Relaxed point defects in Sr5Si2P6 (Pbam)

Each is one defect in a periodic cell, named by the atoms that it adds and removes. Nearby atoms may have rearranged, and its site needn't be the most stable one. Unless it was free, the lattice is the bulk crystal's, which may come from another functional.

One P vacancy (P35Si12Sr30, charge +3), relaxed in r2SCAN:
77
Lattice="0 0 11.8788 12.0094 0 0 0 13.6895 0" pbc="T T T"
Sr 4.56 0.932 0.011
P 10.268 2.464 0.024
Sr 7.456 3.572 0.004
P 4.201 4.358 0.038
P 7.81 9.272 0.037
Sr 10.57 10.454 0.023
P 1.786 11.244 0.003
P 2.141 0.882 1.976
Si 9.351 1.329 1.977
P 7.11 1.41 1.979
Si 3.839 5.44 1.984
P 8.098 5.944 1.977
P 3.703 7.591 1.985
Si 8.718 8.114 1.979
P 11.023 8.099 1.982
P 4.918 12.25 1.984
Si 2.683 12.351 1.981
P 9.884 12.801 1.979
P 10.266 2.463 3.931
Sr 7.455 3.574 3.948
P 4.207 4.362 3.933
P 7.812 9.274 3.917
Sr 10.571 10.455 3.939
Sr 4.56 0.931 3.96
Sr 1.435 3.075 4.005
Sr 6.044 6.883 4.012
Sr 4.602 10.121 3.983
P 1.786 11.243 3.96
Sr 7.518 12.717 3.957
Sr 11.993 13.655 3.957
Sr 10.372 5.855 4.062
Sr 1.429 8.024 4.074
P 1.066 5.414 5.787
P 2.14 0.892 5.937
Si 9.342 1.338 5.949
P 7.102 1.431 5.932
Si 3.288 5.588 5.95
P 3.847 7.76 5.932
P 4.92 12.274 5.948
Si 2.684 12.361 5.95
P 9.88 12.818 5.937
P 8.089 5.972 5.965
Si 8.664 8.184 5.961
P 10.903 8.276 5.951
Sr 12.002 0.014 7.917
Sr 4.526 0.995 7.924
P 10.235 2.467 7.918
Sr 1.392 3.259 7.918
Sr 7.42 3.606 7.915
P 4.165 4.448 7.923
Sr 10.48 5.865 7.919
Sr 5.971 6.87 7.918
Sr 1.441 7.856 7.917
P 7.766 9.306 7.918
Sr 4.566 10.108 7.922
Sr 10.566 10.496 7.918
P 1.767 11.25 7.919
Sr 7.489 12.718 7.913
P 2.14 0.894 9.898
Si 9.342 1.337 9.888
P 7.102 1.43 9.899
Si 3.287 5.587 9.892
P 8.087 5.972 9.87
P 3.846 7.759 9.911
Si 8.663 8.184 9.877
P 10.903 8.276 9.888
P 4.918 12.275 9.896
Si 2.683 12.361 9.89
P 9.879 12.815 9.901
P 1.066 5.41 10.046
Sr 1.428 3.073 11.834
Sr 10.375 5.862 11.776
Sr 6.042 6.878 11.828
Sr 1.428 8.024 11.764
Sr 4.601 10.12 11.864
Sr 7.515 12.719 11.873
Sr 11.993 13.653 11.875

One P vacancy (P35Si12Sr30, charge +1), relaxed in r2SCAN:
77
Lattice="0 0 11.8788 12.0094 0 0 0 13.6895 0" pbc="T T T"
Sr 0.007 0.01 -0.001
P 10.266 2.475 0.022
Sr 1.506 3.213 0.039
Sr 5.95 6.828 0.028
P 7.808 9.261 0.034
Sr 4.583 10.075 0.007
Sr 10.588 10.45 0.025
P 1.782 11.251 0.003
P 2.157 0.886 1.979
Si 9.349 1.344 1.979
P 7.109 1.42 1.983
Si 3.252 5.411 1.984
P 8.139 5.934 1.973
P 3.739 7.655 1.98
Si 8.717 8.115 1.981
P 11.011 8.128 1.985
P 4.926 12.255 1.984
Si 2.691 12.357 1.981
P 9.891 12.815 1.979
P 10.262 2.474 3.936
Sr 1.508 3.211 3.928
Sr 5.951 6.832 3.929
P 7.806 9.267 3.922
Sr 10.584 10.454 3.937
Sr 0.004 0.01 3.96
Sr 4.548 0.966 3.972
Sr 7.432 3.604 3.962
P 4.268 4.368 4.016
Sr 1.477 7.931 4.015
Sr 4.582 10.074 3.961
P 1.782 11.249 3.96
Sr 7.51 12.711 3.955
Sr 10.408 5.856 4.052
P 1.071 5.413 5.834
P 2.14 0.904 5.933
Si 9.347 1.339 5.943
P 7.111 1.428 5.938
Si 3.33 5.515 5.92
P 3.851 7.733 5.939
Si 8.668 8.185 5.941
P 10.909 8.285 5.944
P 4.921 12.261 5.938
Si 2.684 12.375 5.938
P 9.888 12.818 5.936
P 8.095 5.981 5.952
Sr 0.007 0.015 7.918
Sr 4.517 0.992 7.922
P 10.237 2.462 7.919
Sr 1.4 3.258 7.919
Sr 7.423 3.619 7.917
P 4.189 4.413 7.919
Sr 10.484 5.885 7.918
Sr 5.973 6.859 7.915
Sr 1.475 7.812 7.915
P 7.768 9.309 7.914
Sr 4.558 10.087 7.921
Sr 10.575 10.479 7.916
P 1.773 11.261 7.919
Sr 7.49 12.715 7.916
P 2.141 0.903 9.905
Si 9.349 1.337 9.898
P 7.114 1.424 9.894
Si 3.333 5.511 9.919
P 8.097 5.984 9.887
P 3.851 7.731 9.903
Si 8.667 8.186 9.892
P 10.909 8.286 9.89
P 4.92 12.26 9.903
Si 2.683 12.374 9.899
P 9.891 12.814 9.906
P 1.073 5.413 10.005
P 4.267 4.367 11.826
Sr 10.417 5.865 11.786
Sr 1.472 7.932 11.821
Sr 4.553 0.966 11.874
Sr 7.43 3.597 11.872
Sr 7.505 12.713 11.877

One P vacancy (P35Si12Sr30, charge -1), relaxed in r2SCAN:
77
Lattice="0 0 11.8788 12.0094 0 0 0 13.6895 0" pbc="T T T"
Sr 4.483 0.936 -0.001
Sr 10.487 5.822 0.001
Sr 4.086 10.311 0.002
Sr 10.428 10.438 -0.001
Sr 0.31 13.423 0
P 2.172 0.93 2.026
Si 9.375 1.308 1.951
P 7.137 1.426 1.967
P 1.066 5.377 1.988
Si 3.305 5.526 1.981
P 8.126 5.974 1.969
P 3.802 7.758 1.973
Si 8.68 8.177 1.979
P 10.929 8.281 1.967
P 4.942 12.277 2.008
P 9.926 12.787 1.952
Si 2.616 12.31 2.098
Sr 7.449 3.602 3.948
Sr 5.994 6.866 3.95
Sr 7.51 12.729 3.943
Sr 0.033 0.007 3.955
Sr 4.516 0.928 3.95
P 10.257 2.446 3.956
Sr 1.461 3.217 3.981
P 4.237 4.433 3.954
Sr 10.534 5.86 3.962
Sr 1.489 7.856 3.975
P 7.799 9.292 3.956
Sr 4.594 10.111 3.956
Sr 10.607 10.477 3.967
P 1.804 11.262 4.078
P 2.16 0.88 5.94
Si 9.348 1.337 5.94
P 7.112 1.445 5.938
P 1.1 5.45 5.935
Si 3.336 5.55 5.94
P 8.132 5.966 5.938
P 3.883 7.752 5.941
Si 8.688 8.17 5.938
P 10.921 8.273 5.943
Si 2.684 12.332 5.935
P 4.952 12.265 5.943
P 9.895 12.817 5.94
P 1.803 11.271 7.795
Sr 0.03 0.009 7.926
Sr 4.514 0.93 7.935
P 10.254 2.448 7.923
Sr 1.457 3.22 7.89
Sr 7.447 3.601 7.924
P 4.235 4.432 7.922
Sr 10.531 5.862 7.922
Sr 5.994 6.865 7.929
Sr 1.486 7.86 7.901
P 7.797 9.292 7.92
Sr 4.588 10.107 7.927
Sr 10.605 10.479 7.915
Sr 7.506 12.724 7.92
P 2.17 0.932 9.848
Si 2.61 12.311 9.781
Si 9.373 1.306 9.925
P 7.135 1.423 9.902
P 1.065 5.381 9.882
Si 3.305 5.527 9.895
P 8.126 5.973 9.903
P 3.806 7.758 9.908
Si 8.679 8.177 9.901
P 10.926 8.282 9.914
P 4.933 12.274 9.869
P 9.924 12.786 9.925
P 10.31 2.364 11.877
Sr 1.421 3.161 11.871
Sr 7.458 3.598 11.872
P 4.219 4.424 11.875
Sr 5.944 6.92 11.877
Sr 1.418 7.624 11.874
P 7.738 9.3 11.878
Sr 7.424 12.688 11.87

One P vacancy (P35Si12Sr30, charge +2, atomic moments summing to 0.4 μB), loosely relaxed in r2SCAN:
77
Lattice="0 0 11.8788 12.0094 0 0 0 13.6895 0" pbc="T T T"
Sr 4.56 0.945 0.005
P 10.267 2.472 0.023
Sr 7.449 3.584 0.003
P 7.809 9.265 0.038
Sr 10.575 10.458 0.025
P 1.784 11.25 0.003
P 2.151 0.883 1.979
Si 9.353 1.337 1.978
P 7.112 1.414 1.979
Si 3.53 5.415 1.981
P 8.122 5.937 1.977
P 3.714 7.626 1.982
Si 8.721 8.112 1.979
P 11.023 8.113 1.981
P 4.923 12.249 1.983
Si 2.689 12.354 1.981
P 9.89 12.809 1.98
P 10.265 2.472 3.934
P 7.808 9.267 3.917
Sr 10.576 10.458 3.935
Sr 4.559 0.945 3.964
Sr 1.48 3.141 3.967
Sr 7.446 3.586 3.951
P 4.248 4.357 3.97
Sr 5.993 6.852 3.96
Sr 4.591 10.099 3.973
P 1.783 11.25 3.96
Sr 7.516 12.715 3.953
Sr 12.003 13.679 3.959
Sr 10.383 5.855 4.061
Sr 1.455 7.995 4.052
P 1.069 5.413 5.807
P 2.141 0.898 5.933
Si 9.346 1.339 5.946
P 7.108 1.431 5.932
Si 3.31 5.547 5.924
P 3.851 7.742 5.936
P 10.902 8.281 5.944
P 4.921 12.268 5.943
Si 2.684 12.368 5.945
P 9.884 12.818 5.938
P 8.085 5.976 5.957
Si 8.661 8.184 5.951
Sr 0.001 0.015 7.918
Sr 4.521 0.996 7.923
P 10.238 2.466 7.919
Sr 1.395 3.254 7.919
Sr 7.419 3.609 7.917
P 4.173 4.434 7.922
Sr 10.479 5.879 7.919
Sr 5.97 6.866 7.918
Sr 1.456 7.831 7.917
P 7.762 9.308 7.917
Sr 4.56 10.098 7.922
Sr 10.569 10.487 7.918
P 1.768 11.256 7.92
Sr 7.489 12.719 7.915
P 2.142 0.9 9.904
Si 9.347 1.339 9.893
P 7.109 1.428 9.901
Si 3.309 5.546 9.917
P 8.086 5.979 9.879
P 3.851 7.741 9.907
Si 8.661 8.185 9.886
P 10.902 8.282 9.894
P 4.919 12.269 9.901
Si 2.683 12.368 9.894
P 9.885 12.817 9.901
P 1.068 5.411 10.029
Sr 10.387 5.861 11.777
Sr 1.455 7.995 11.782
Sr 1.477 3.141 11.875
P 4.248 4.356 11.873
Sr 5.994 6.849 11.877
Sr 4.592 10.098 11.874
Sr 7.514 12.715 11.877
Sr 12.004 13.678 11.877

One Si vacancy (P36Si11Sr30, charge -4), relaxed in r2SCAN:
77
Lattice="0 0 11.8788 12.0094 0 0 0 13.6895 0" pbc="T T T"
Sr 1.436 3.266 0
Sr 10.533 5.882 0.003
Sr 5.985 6.901 0.002
Sr 7.507 12.727 0.019
Sr 4.357 0.722 0.146
Sr 4.443 10.24 0.077
Sr 0.212 13.622 0.081
P 2.08 1.241 1.975
Si 9.363 1.339 1.976
P 7.146 1.495 1.977
P 1.064 5.52 1.974
Si 3.302 5.564 1.977
P 8.133 5.978 1.974
P 3.858 7.764 1.978
Si 8.674 8.198 1.979
P 10.906 8.307 1.981
P 5.346 12.18 1.978
P 9.942 12.828 1.979
Sr 4.356 0.728 3.815
Sr 1.433 3.264 3.95
Sr 4.444 10.242 3.88
Sr 7.507 12.731 3.927
Sr 0.212 13.62 3.874
P 10.261 2.436 3.994
Sr 7.419 3.59 3.966
P 4.23 4.448 3.964
Sr 10.532 5.88 3.958
Sr 5.985 6.9 3.952
Sr 1.493 7.905 4.004
P 7.775 9.294 3.99
Sr 10.597 10.49 4.004
P 1.602 11.021 4.424
Si 9.341 1.334 5.929
P 7.098 1.431 5.942
Si 3.341 5.542 5.933
P 8.116 5.937 5.934
P 3.897 7.734 5.95
Si 8.662 8.151 5.938
P 9.906 12.833 5.939
P 2.146 0.857 5.962
P 1.097 5.463 5.964
P 10.88 8.246 5.962
Si 2.602 12.253 6.004
P 4.889 12.257 5.97
Sr 0.023 0.003 7.917
Sr 4.501 0.936 7.919
P 10.25 2.459 7.919
Sr 1.457 3.214 7.915
Sr 7.442 3.582 7.915
P 4.239 4.396 7.918
Sr 10.529 5.859 7.919
Sr 6.001 6.833 7.916
Sr 1.497 7.899 7.912
P 7.772 9.278 7.917
Sr 4.569 10.087 7.917
Sr 10.613 10.48 7.917
P 1.786 11.256 7.917
Sr 7.484 12.729 7.912
Si 2.602 12.251 9.83
P 2.147 0.856 9.871
Si 9.34 1.332 9.906
P 7.096 1.429 9.888
P 1.098 5.467 9.861
Si 3.343 5.543 9.899
P 8.116 5.937 9.898
P 3.897 7.735 9.886
Si 8.661 8.153 9.898
P 10.879 8.249 9.877
P 4.891 12.256 9.863
P 9.906 12.831 9.894
P 1.601 11.021 11.412
P 10.262 2.436 11.839
Sr 1.494 7.903 11.82
P 7.776 9.294 11.849
Sr 10.6 10.491 11.834
Sr 7.418 3.587 11.864
P 4.232 4.45 11.868

One Si vacancy (P36Si11Sr30, charge -3, atomic moments summing to 0.5 μB), relaxed in r2SCAN:
77
Lattice="0 0 11.8788 12.0094 0 0 0 13.6895 0" pbc="T T T"
Sr 1.435 3.266 0.013
Sr 10.526 5.88 0.004
Sr 5.986 6.889 0.004
Sr 7.507 12.725 0.023
Sr 4.379 0.768 0.137
Sr 4.481 10.203 0.054
Sr 0.183 13.635 0.069
P 2.072 1.199 1.979
Si 9.366 1.335 1.975
P 7.146 1.482 1.975
P 1.065 5.51 1.976
Si 3.303 5.561 1.979
P 8.135 5.98 1.976
P 3.85 7.769 1.98
Si 8.671 8.198 1.979
P 10.907 8.311 1.983
P 5.29 12.186 1.973
P 9.943 12.817 1.978
Sr 4.378 0.774 3.822
Sr 1.43 3.266 3.943
Sr 4.461 10.215 3.894
Sr 7.503 12.728 3.916
Sr 0.175 13.639 3.89
P 10.262 2.436 3.985
Sr 7.421 3.594 3.962
P 4.229 4.444 3.96
Sr 10.523 5.879 3.957
Sr 5.984 6.894 3.952
Sr 1.483 7.869 4.003
P 7.765 9.293 3.988
Sr 10.561 10.482 4.001
P 1.593 11.024 4.512
Si 9.34 1.336 5.924
P 7.099 1.429 5.938
Si 3.341 5.538 5.932
P 8.118 5.943 5.931
Si 8.663 8.156 5.94
P 9.899 12.831 5.935
P 2.152 0.869 5.965
P 1.097 5.457 5.961
P 3.891 7.734 5.95
P 10.885 8.247 5.958
Si 2.644 12.308 6.02
P 4.905 12.266 5.971
Sr 0.008 0.003 7.916
Sr 4.531 0.977 7.917
P 10.246 2.455 7.917
Sr 1.451 3.224 7.916
Sr 7.447 3.59 7.913
P 4.236 4.399 7.919
Sr 10.529 5.858 7.919
Sr 6.004 6.831 7.917
Sr 1.494 7.877 7.915
P 7.77 9.281 7.917
Sr 4.582 10.074 7.914
Sr 10.597 10.472 7.915
P 1.78 11.24 7.917
Sr 7.496 12.726 7.911
Si 2.647 12.304 9.815
P 2.154 0.866 9.865
Si 9.344 1.332 9.91
P 7.102 1.426 9.888
P 1.099 5.455 9.87
Si 3.343 5.536 9.904
P 8.122 5.943 9.899
P 3.893 7.734 9.887
Si 8.664 8.156 9.896
P 10.887 8.254 9.882
P 4.908 12.265 9.858
P 9.906 12.826 9.9
P 1.606 11.019 11.328
P 10.267 2.435 11.845
Sr 1.485 7.869 11.824
P 7.767 9.291 11.848
Sr 10.566 10.483 11.841
Sr 7.424 3.589 11.865
P 4.231 4.441 11.875

One interstitial P atom (P37Si12Sr30, charge +1), loosely relaxed in r2SCAN:
79
Lattice="0 0 11.8788 12.0094 0 0 0 13.6895 0" pbc="T T T"
P 4.223 4.445 0.003
Sr 5.968 6.965 0.009
Sr 1.453 7.818 0.01
P 7.765 9.375 0.008
Sr 10.615 10.456 0.01
Sr 11.838 0.172 0.07
Sr 4.507 10.141 0.058
P 1.727 11.337 0.063
P 9.587 2.711 1.181
P 7.525 1.621 1.708
P 2.081 0.922 2.021
P 1.065 5.408 1.993
Si 3.308 5.524 1.995
P 8.08 6.04 1.952
P 3.827 7.742 2.001
Si 8.658 8.225 1.979
P 10.903 8.284 1.993
Si 2.663 12.421 2.01
P 4.948 12.393 2.026
P 9.912 12.636 2.129
Si 9.5 1.028 2.592
Sr 7.507 3.66 3.898
Sr 10.506 5.898 3.941
Sr 1.419 3.231 3.988
P 4.227 4.392 3.956
Sr 5.977 6.847 3.969
Sr 1.475 7.811 3.976
P 7.762 9.292 3.99
Sr 4.562 10.064 3.976
P 1.811 11.217 3.977
Sr 4.44 1.003 4.07
Sr 10.606 10.371 4.052
Sr 7.437 12.502 4.053
Sr 0.1 13.582 4.107
P 10.27 2.289 4.3
P 7.039 1.378 5.82
P 1.069 5.409 5.947
P 8.118 5.956 5.929
P 3.839 7.728 5.944
P 2.137 0.859 6.014
Si 9.279 1.211 6.027
Si 3.306 5.516 5.952
Si 8.662 8.166 5.955
P 10.901 8.208 5.992
P 4.902 12.225 5.978
Si 2.676 12.329 6
P 9.826 12.712 6.008
P 10.137 2.365 7.819
Sr 7.368 3.605 7.796
Sr 1.411 3.233 7.935
P 4.211 4.41 7.93
Sr 5.967 6.867 7.906
Sr 1.452 7.831 7.923
P 7.748 9.312 7.908
Sr 10.555 10.433 7.941
Sr 7.412 12.629 7.921
Sr 4.491 0.965 7.966
Sr 10.488 5.835 7.951
Sr 4.526 10.064 7.963
P 1.744 11.235 7.965
Sr 11.992 13.669 7.972
Si 9.247 1.295 9.658
P 7.029 1.429 9.843
P 2.085 0.893 9.949
P 1.087 5.451 9.884
Si 3.313 5.559 9.89
P 8.08 6.058 9.857
P 3.841 7.767 9.912
Si 8.649 8.242 9.89
P 10.892 8.277 9.917
P 4.875 12.269 9.934
Si 2.637 12.38 9.95
P 9.823 12.813 9.921
P 10.329 2.745 11.048
Sr 7.267 3.831 11.606
Sr 1.47 3.297 11.849
Sr 4.46 0.995 11.873
Sr 10.452 5.901 11.872
Sr 7.495 12.711 11.864

One interstitial P atom (P37Si12Sr30, charge +3), loosely relaxed in r2SCAN:
79
Lattice="0 0 11.8788 12.0094 0 0 0 13.6895 0" pbc="T T T"
Sr 4.563 10.051 0.001
P 4.599 4.195 0.584
Si 9.515 1.483 1.896
P 1.155 5.386 1.949
P 9.728 12.948 1.936
P 2.076 0.829 1.969
P 7.064 1.491 1.956
P 5.334 2.794 2.05
P 8.168 5.973 1.958
P 3.909 7.688 1.951
Si 8.712 8.177 1.959
P 10.95 8.291 1.957
P 4.927 12.246 1.97
Si 2.657 12.332 1.958
Si 3.366 5.506 2.161
P 10.242 2.493 3.92
Sr 1.403 3.212 3.946
Sr 10.549 5.901 3.923
Sr 6.038 6.871 3.936
Sr 1.478 7.871 3.906
P 7.787 9.305 3.927
Sr 4.568 10.063 3.943
Sr 10.566 10.469 3.924
P 1.764 11.232 3.933
Sr 11.97 13.668 3.946
Sr 4.376 0.852 4.04
Sr 7.432 12.661 3.993
Sr 7.522 3.705 4.081
P 4.199 4.439 4.094
P 2.073 0.844 5.945
Si 9.305 1.308 5.939
P 7.066 1.435 5.931
P 1.055 5.449 5.912
P 8.162 5.987 5.925
P 3.858 7.763 5.923
Si 8.685 8.207 5.911
P 10.918 8.302 5.911
P 4.895 12.236 5.948
Si 2.649 12.324 5.94
P 9.841 12.804 5.915
Si 3.273 5.594 5.958
P 4.188 4.438 7.82
Sr 1.376 7.997 7.824
Sr 4.488 0.944 7.908
P 10.21 2.438 7.896
Sr 1.384 3.167 7.859
Sr 7.431 3.601 7.948
Sr 10.502 5.856 7.88
Sr 6.056 6.855 7.864
P 7.782 9.295 7.907
Sr 4.58 10.065 7.893
Sr 10.542 10.474 7.901
P 1.758 11.221 7.909
Sr 7.474 12.689 7.908
Sr 11.977 13.657 7.911
Si 3.163 5.713 9.371
P 3.876 7.702 9.835
P 2.123 0.86 9.872
Si 9.349 1.308 9.878
P 1.108 5.378 9.863
P 8.158 5.962 9.863
Si 8.701 8.174 9.871
P 10.945 8.257 9.862
P 4.905 12.212 9.87
Si 2.659 12.328 9.871
P 9.867 12.795 9.895
P 7.106 1.412 9.966
Sr 4.469 0.791 11.826
P 10.356 2.501 11.81
Sr 7.622 3.677 11.83
Sr 6.05 6.83 11.847
P 7.798 9.279 11.842
Sr 10.616 10.435 11.84
Sr 7.469 12.536 11.783
Sr 0.006 13.667 11.842
Sr 1.605 3.207 11.869
Sr 10.561 5.9 11.865
Sr 1.514 7.793 11.868
P 1.774 11.214 11.859

One interstitial P atom (P37Si12Sr30, charge -1), relaxed in r2SCAN:
79
Lattice="0 0 11.8788 12.0094 0 0 0 13.6895 0" pbc="T T T"
Sr 0.021 0.004 0.022
Sr 4.521 0.946 0.025
P 10.279 2.43 0.02
Sr 1.712 3.295 0.029
Sr 7.46 3.552 0.017
Sr 10.532 5.834 0.025
Sr 5.871 6.626 0.028
Sr 1.489 7.784 0.025
P 7.734 9.225 0.021
Sr 4.584 10.02 0.026
Sr 10.559 10.443 0.023
P 1.769 11.203 0.024
Sr 7.495 12.67 0.015
P 4.524 4.043 1.148
P 2.115 0.834 2.01
Si 9.363 1.288 1.993
P 7.143 1.351 1.998
P 1.064 5.414 2.036
P 8.145 5.963 1.999
P 3.828 7.717 2.041
Si 8.669 8.156 1.986
P 10.907 8.278 2.006
P 4.908 12.231 2.001
Si 2.664 12.327 2.003
P 9.903 12.768 2.001
Si 3.281 5.528 2.292
Sr 7.376 3.606 3.918
Sr 4.494 1.002 3.955
P 10.214 2.433 3.986
Sr 1.383 3.219 4.002
Sr 10.497 5.871 3.991
Sr 5.988 6.838 3.984
Sr 1.429 7.87 4.002
P 7.752 9.283 3.976
Sr 4.549 10.074 4.001
Sr 10.534 10.46 3.98
P 1.75 11.229 3.996
Sr 7.473 12.707 3.977
Sr 11.996 13.673 3.987
P 4.146 4.456 4.192
P 2.124 0.873 5.963
Si 9.305 1.333 5.961
P 7.067 1.449 5.958
P 0.997 5.442 5.971
Si 3.239 5.576 5.969
P 8.112 5.958 5.964
P 3.818 7.777 5.973
Si 8.652 8.172 5.964
P 10.883 8.298 5.964
P 4.904 12.287 5.968
Si 2.666 12.355 5.961
P 9.848 12.809 5.962
P 4.146 4.456 7.746
P 10.218 2.436 7.935
Sr 1.388 3.218 7.934
Sr 10.498 5.873 7.94
Sr 5.989 6.84 7.949
Sr 1.428 7.868 7.937
P 7.75 9.283 7.947
Sr 4.552 10.077 7.933
P 1.756 11.231 7.932
Sr 7.475 12.706 7.938
Sr 11.996 13.673 7.937
Sr 4.499 1.009 7.981
Sr 7.381 3.605 7.991
Sr 10.537 10.458 7.95
Si 3.287 5.527 9.649
P 2.113 0.834 9.914
Si 9.362 1.287 9.924
P 7.143 1.355 9.917
P 1.069 5.411 9.896
P 8.144 5.959 9.927
P 3.832 7.717 9.895
Si 8.669 8.153 9.939
P 10.907 8.277 9.926
P 4.908 12.231 9.922
Si 2.664 12.328 9.925
P 9.904 12.767 9.924
P 4.528 4.041 10.798

One interstitial P atom (P37Si12Sr30, charge +2, atomic moments summing to 0.5 μB), loosely relaxed in r2SCAN:
79
Lattice="0 0 11.8788 12.0094 0 0 0 13.6895 0" pbc="T T T"
Sr 1.605 3.208 0.001
Sr 1.522 7.787 0.004
Sr 4.567 10.054 0.015
P 4.582 4.142 0.594
P 7.145 1.374 1.888
Si 9.519 1.47 1.889
P 9.765 12.926 1.941
P 2.067 0.836 1.975
P 1.167 5.385 1.955
P 8.166 5.971 1.961
P 3.912 7.68 1.963
Si 8.704 8.172 1.955
P 10.945 8.288 1.951
P 4.911 12.244 1.977
Si 2.651 12.338 1.971
P 5.469 2.764 2.053
Si 3.391 5.477 2.194
P 10.252 2.495 3.918
Sr 10.548 5.9 3.93
Sr 1.471 7.864 3.916
P 7.783 9.303 3.923
Sr 10.564 10.474 3.918
P 1.755 11.229 3.944
Sr 11.978 13.674 3.949
Sr 4.379 0.877 4.043
Sr 1.412 3.226 3.974
Sr 7.502 3.678 4.048
Sr 6.029 6.867 3.953
Sr 4.559 10.065 3.955
Sr 7.431 12.664 3.976
P 4.194 4.455 4.161
Si 9.309 1.315 5.923
P 7.071 1.432 5.906
P 1.024 5.458 5.934
Si 3.246 5.608 5.946
P 8.163 5.986 5.916
P 3.837 7.781 5.934
Si 8.683 8.206 5.908
P 10.909 8.322 5.905
P 4.893 12.24 5.95
Si 2.649 12.326 5.943
P 9.848 12.807 5.911
P 2.075 0.843 5.954
P 4.177 4.451 7.821
Sr 1.373 7.992 7.827
Sr 4.495 0.945 7.916
P 10.217 2.438 7.885
Sr 1.383 3.178 7.857
Sr 7.43 3.603 7.91
Sr 10.499 5.873 7.865
Sr 6.049 6.858 7.856
P 7.771 9.302 7.904
Sr 4.577 10.076 7.891
Sr 10.532 10.479 7.898
P 1.754 11.229 7.919
Sr 7.474 12.71 7.892
Sr 11.977 13.66 7.908
Si 3.163 5.715 9.379
P 3.874 7.709 9.838
P 2.123 0.862 9.866
Si 9.342 1.318 9.867
P 7.1 1.43 9.923
P 1.107 5.385 9.871
P 8.151 5.96 9.856
Si 8.688 8.172 9.868
P 10.934 8.259 9.863
P 4.907 12.215 9.881
Si 2.663 12.333 9.879
P 9.867 12.804 9.883
P 10.374 2.503 11.798
Sr 7.626 3.659 11.814
P 7.782 9.266 11.842
Sr 10.597 10.443 11.842
Sr 7.474 12.581 11.773
Sr 0.007 13.667 11.843
Sr 4.455 0.813 11.852
Sr 10.55 5.898 11.863
Sr 6.026 6.796 11.856
P 1.771 11.215 11.865

One interstitial Sr atom (P36Si12Sr31, charge +2), relaxed in r2SCAN:
79
Lattice="0 0 11.8788 12.0094 0 0 0 13.6895 0" pbc="T T T"
Sr 11.963 0.056 0.001
Sr 4.519 0.912 0.002
Sr 6.071 6.808 0.004
P 7.829 9.243 0.029
Sr 4.593 10.05 0.021
P 1.77 11.239 0.021
Sr 10.646 3.73 1.892
P 2.105 0.88 1.992
P 7.068 1.422 2.027
P 1.109 5.28 1.967
Si 3.385 5.441 1.959
P 8.337 5.843 1.971
P 3.888 7.65 1.97
Si 8.795 8.131 1.964
P 11.021 8.288 1.969
P 4.913 12.247 2
Si 2.661 12.341 1.983
P 9.853 12.687 2.055
Si 9.148 1.013 2.383
Sr 6.051 6.815 3.934
Sr 1.563 7.793 3.944
P 7.825 9.221 3.928
Sr 4.502 0.887 4.006
P 4.272 4.377 3.961
Sr 4.561 10.02 3.96
Sr 10.623 10.401 4.003
P 1.787 11.186 3.958
Sr 0.055 13.601 4.018
Sr 1.598 3.162 4.06
Sr 7.365 3.597 4.075
Sr 7.404 12.504 4.055
P 10.135 2.229 4.15
Sr 10.564 6.13 4.159
P 1.101 5.399 5.933
P 8.153 5.956 5.949
P 3.902 7.699 5.924
P 2.146 0.816 5.973
Si 9.235 1.167 6.029
P 7.021 1.334 5.966
Si 3.344 5.509 5.952
Si 8.683 8.175 5.975
P 10.929 8.303 6.013
P 4.906 12.181 5.955
Si 2.677 12.285 5.968
P 9.836 12.7 5.974
P 10.183 2.356 7.777
Sr 4.524 0.924 7.945
Sr 1.422 3.202 7.926
Sr 7.408 3.584 7.912
P 4.236 4.38 7.905
Sr 10.535 5.818 7.915
Sr 6.011 6.832 7.905
Sr 1.5 7.839 7.909
P 7.765 9.287 7.914
Sr 4.561 10.033 7.942
Sr 10.565 10.493 7.936
P 1.77 11.191 7.938
Sr 0.013 13.645 7.938
Sr 7.439 12.61 7.963
Si 9.346 1.319 9.723
P 10.93 8.322 9.84
P 2.149 0.821 9.898
P 7.099 1.373 9.879
P 1.145 5.449 9.865
Si 3.374 5.529 9.867
P 8.145 5.975 9.859
P 3.932 7.718 9.91
Si 8.679 8.184 9.863
P 4.924 12.211 9.921
Si 2.685 12.309 9.911
P 9.869 12.801 9.918
P 10.395 2.601 11.277
Sr 10.576 6.104 11.618
Sr 1.614 3.199 11.718
Sr 7.499 3.551 11.787
P 4.315 4.372 11.87
Sr 1.561 7.827 11.863
Sr 10.623 10.453 11.852
Sr 7.5 12.69 11.871
